Relaxed structures from a DFT study of Mg on Ga's site next to a vacancy of O in Ga2O3 (C2/m)

They can include metastable forms and reference structures, such as a clean host or a free molecule. Learned potentials proposed many of the starting structures, and made any amorphous part.

A periodic cell (Ga67MgO101, charge -1), relaxed in r2SCAN:
169
Lattice="-3.3555 -4.5596 -11.2827 -1.3864 -12.1589 5.6413 -10.8701 6.0794 -5.6413" pbc="T T T"
Ga -13.529 -1.518 -15.257
Ga -13.526 1.523 -15.261
O -13.05 -4.564 -13.491
O -13.059 -1.521 -13.486
O -13.06 1.518 -13.491
Ga -10.184 -2.995 -12.942
Ga -10.177 0.105 -12.939
O -9.196 -4.532 -12.671
O -9.209 -1.459 -12.659
Ga -13.41 -6.084 -12.335
Ga -13.401 -3.045 -12.327
Ga -13.401 0.004 -12.327
O -11.522 -6.083 -11.655
O -5.394 -4.556 -11.644
O -11.522 -3.032 -11.641
O -11.518 0.012 -11.639
O -13.585 -7.602 -10.94
O -7.445 -6.077 -10.928
O -13.573 -4.566 -10.927
O -7.453 -3.035 -10.923
O -13.575 -1.522 -10.921
Ga -11.693 -10.623 -10.218
Ga -11.694 -7.601 -10.245
Ga -5.56 -6.078 -10.229
Ga -11.689 -4.579 -10.22
Ga -5.559 -3.032 -10.241
Ga -11.687 -1.529 -10.23
Ga -11.676 1.525 -10.248
O -9.78 -7.604 -9.896
O -3.646 -6.077 -9.916
O -9.78 -4.562 -9.941
O -9.778 -1.529 -9.908
O -9.775 1.51 -9.894
Ga -8.784 -9.13 -9.616
Ga -8.785 -6.078 -9.617
Ga -8.79 -3.052 -9.618
Ga -8.785 -0.01 -9.618
O -12.038 -12.143 -9.071
O -12.037 -9.108 -9.083
O -5.889 -7.598 -9.066
O -12.037 -6.093 -9.083
O -5.898 -4.552 -9.081
O -12.035 -3.058 -9.074
O -5.908 -1.515 -9.079
O -12.034 -0.007 -9.079
O -12.026 3.038 -9.073
O -8.312 -9.147 -7.873
O -8.313 -6.057 -7.875
O -8.342 -12.143 -7.841
O -8.341 -3.06 -7.843
O -8.33 -0.019 -7.841
Ga -5.448 -10.643 -7.303
Ga -11.506 -8.854 -7.295
Ga -5.416 -7.601 -7.286
Ga -11.506 -6.346 -7.295
Ga -5.441 -4.557 -7.303
Ga -11.563 -3.147 -7.3
Ga -5.435 -1.519 -7.305
Ga -11.567 -0.048 -7.306
Ga -11.566 3.017 -7.301
O -4.45 -12.164 -7.024
O -10.609 -10.505 -7.018
O -4.433 -9.134 -7.024
O -4.434 -6.069 -7.024
O -10.608 -4.696 -7.02
O -4.442 -3.038 -7.019
O -10.594 -1.584 -7.017
O -10.585 1.488 -7.009
O -10.578 4.545 -7.023
Ga -8.684 -13.657 -6.685
Ga -8.691 -10.595 -6.695
Mg -8.536 -7.601 -6.653
Ga -8.688 -4.608 -6.698
Ga -2.522 -3.042 -6.69
Ga -8.68 -1.545 -6.688
Ga -8.672 1.508 -6.688
O -6.783 -13.676 -6.004
O -6.773 -10.646 -5.997
O -12.91 -9.117 -5.992
O -12.911 -6.085 -5.992
O -6.771 -4.554 -6.001
O -6.78 -1.523 -6.007
O -6.782 1.516 -6.002
O -6.669 -7.6 -5.931
O -8.841 -12.157 -5.282
O -8.819 -9.149 -5.262
O -8.818 -6.051 -5.264
O -2.704 -4.56 -5.28
O -8.839 -3.044 -5.287
O -2.715 -1.521 -5.281
O -8.838 -0.006 -5.282
O -8.837 3.037 -5.278
Ga -6.946 -12.148 -4.602
Ga -6.936 -9.111 -4.592
Ga -13.074 -7.605 -4.608
Ga -6.935 -6.085 -4.595
Ga -6.945 -3.048 -4.606
Ga -6.948 0.002 -4.597
Ga -6.949 3.051 -4.586
O -5.034 -15.196 -4.271
O -5.031 -12.161 -4.269
O -11.131 -7.605 -4.349
O -11.164 -4.56 -4.256
O -5.033 -3.036 -4.263
O -11.162 -1.521 -4.266
O -5.039 0.006 -4.266
O -11.161 1.52 -4.267
O -5.022 -9.127 -4.244
O -5.022 -6.069 -4.243
Ga -4.037 -13.679 -3.982
Ga -4.033 -10.645 -3.974
Ga -10.155 -9.132 -3.987
Ga -4.043 -7.598 -3.975
Ga -10.155 -6.076 -3.99
Ga -4.033 -4.551 -3.974
Ga -10.169 -3.042 -3.983
Ga -4.045 -1.514 -3.98
Ga -10.172 0 -3.977
O -7.284 -10.64 -3.428
O -7.3 -7.598 -3.416
O -7.283 -4.555 -3.434
O -7.292 -1.519 -3.443
O -7.297 1.529 -3.436
O -3.578 -13.679 -2.209
O -3.58 -10.638 -2.2
O -9.722 -9.128 -2.202
O -3.573 -7.598 -2.2
O -9.719 -6.089 -2.208
O -3.566 -4.549 -2.2
O -9.704 -3.043 -2.212
O -3.579 -1.51 -2.206
O -3.588 1.535 -2.201
Ga -6.821 -10.639 -1.657
Ga -6.827 -7.593 -1.65
Ga -6.821 -4.549 -1.663
Ga -6.827 -1.501 -1.668
O -5.829 -12.159 -1.369
O -5.836 -9.115 -1.361
O -5.83 -6.072 -1.374
O -11.969 -4.566 -1.374
O -5.834 -3.024 -1.37
Ga -10.056 -4.564 -1.054
Ga -3.908 -12.16 -1.045
Ga -3.923 -9.12 -1.044
Ga -10.054 -7.604 -1.045
Ga -3.92 -6.075 -1.046
Ga -3.923 -3.032 -1.042
Ga -3.931 0.01 -1.046
O -2.034 -9.134 -0.357
O -8.172 -7.603 -0.356
O -2.034 -6.089 -0.358
O -8.169 -4.559 -0.373
O -2.033 -3.039 -0.354
O -4.096 -10.638 0.363
O -4.09 -7.601 0.363
O -10.224 -6.079 0.356
O -4.087 -4.557 0.357
Ga -2.196 -10.656 1.032
Ga -2.2 -7.609 1.044
Ga -2.204 -4.56 1.054
O -6.425 -6.085 1.346
O -6.425 -9.116 1.376
Ga -5.43 -10.634 1.664
Ga -5.432 -7.594 1.665
O -2.547 -12.171 2.208
O -2.555 -9.128 2.202
O -2.543 -6.086 2.202
Ga -2.085 -12.17 3.979
Ga -2.09 -9.125 3.974
